Relaxed structures: Pnnm InS(010) on P63/mmc WSe2(0001)

4 cells of InS(010) on 7 of WSe2(0001), with [10-2] along [5-4-10]; the film is strained by −2.7% and −4.4% in the plane and +2.2% along its normal. The learned potential PET-MAD placed the film on the substrate, for up to three pairs of terminations. DFT then relaxed up to 6 Å on each side of the interface, with the rest of the substrate held and the rest of the film rigid, and the same atoms of each slab alone.

The strained slab of Pnnm InS(010) alone (40 In and 40 S atoms), relaxed in r2SCAN+rVV10:
80
Lattice="-1.6497 8.5719 0 -6.5986 -5.7146 0 0 0 40.32" pbc="T T F"
S -6.44 1.495 7.018
S -3.14 4.355 7.016
S -4.206 -1.571 7.274
S -0.902 1.291 7.27
In -4.484 0.679 8.177
In -1.181 3.539 8.173
In -6.964 3.553 8.173
In -3.666 6.409 8.174
In -6.817 -1.337 10.618
In -3.516 1.521 10.618
In -6 4.389 10.618
In -2.7 7.247 10.618
S -4.32 -1.666 10.994
S -6.795 1.19 10.969
S -1.02 1.192 10.993
S -3.496 4.048 10.969
S -7.211 -1.666 13.099
S -3.911 1.191 13.099
S -6.386 4.048 13.099
S -3.087 6.906 13.099
In -3.934 -1.331 13.475
In -6.408 1.527 13.475
In -0.634 1.527 13.475
In -3.109 4.384 13.475
In -4.598 -1.995 16.084
In -7.073 0.863 16.084
In -1.299 0.863 16.084
In -3.774 3.72 16.084
S -7.098 -1.658 16.459
S -3.798 1.2 16.459
S -6.273 4.057 16.459
S -2.973 6.914 16.459
S -4.212 -1.657 18.569
S -6.686 1.2 18.569
S -0.912 1.2 18.569
S -3.387 4.058 18.569
In -4.186 0.863 18.943
In -6.661 3.721 18.943
In -0.887 3.721 18.943
In -3.361 6.578 18.943
In -6.823 -1.326 21.552
In -3.524 1.531 21.552
In -5.998 4.388 21.552
In -2.699 7.246 21.552
S -4.327 -1.662 21.924
S -6.802 1.195 21.924
S -1.028 1.195 21.924
S -3.503 4.052 21.924
S -7.211 -1.666 24.032
S -3.911 1.191 24.032
S -6.386 4.048 24.032
S -3.087 6.906 24.032
In -3.934 -1.331 24.408
In -6.408 1.527 24.408
In -0.634 1.527 24.408
In -3.109 4.384 24.408
In -4.598 -1.995 27.017
In -7.073 0.863 27.017
In -1.299 0.863 27.017
In -3.774 3.72 27.017
S -7.098 -1.658 27.392
S -3.798 1.2 27.392
S -6.273 4.057 27.392
S -2.973 6.914 27.392
S -4.211 -1.656 29.517
S -6.685 1.201 29.517
S -0.911 1.201 29.517
S -3.386 4.059 29.517
In -4.194 0.862 29.871
In -6.669 3.719 29.871
In -0.895 3.719 29.871
In -3.369 6.577 29.871
In -6.521 -1.186 32.329
In -3.221 1.671 32.329
In -5.696 4.529 32.329
In -2.396 7.386 32.329
S -4.394 -1.84 33.307
S -6.869 1.017 33.307
S -1.095 1.017 33.307
S -3.57 3.874 33.307
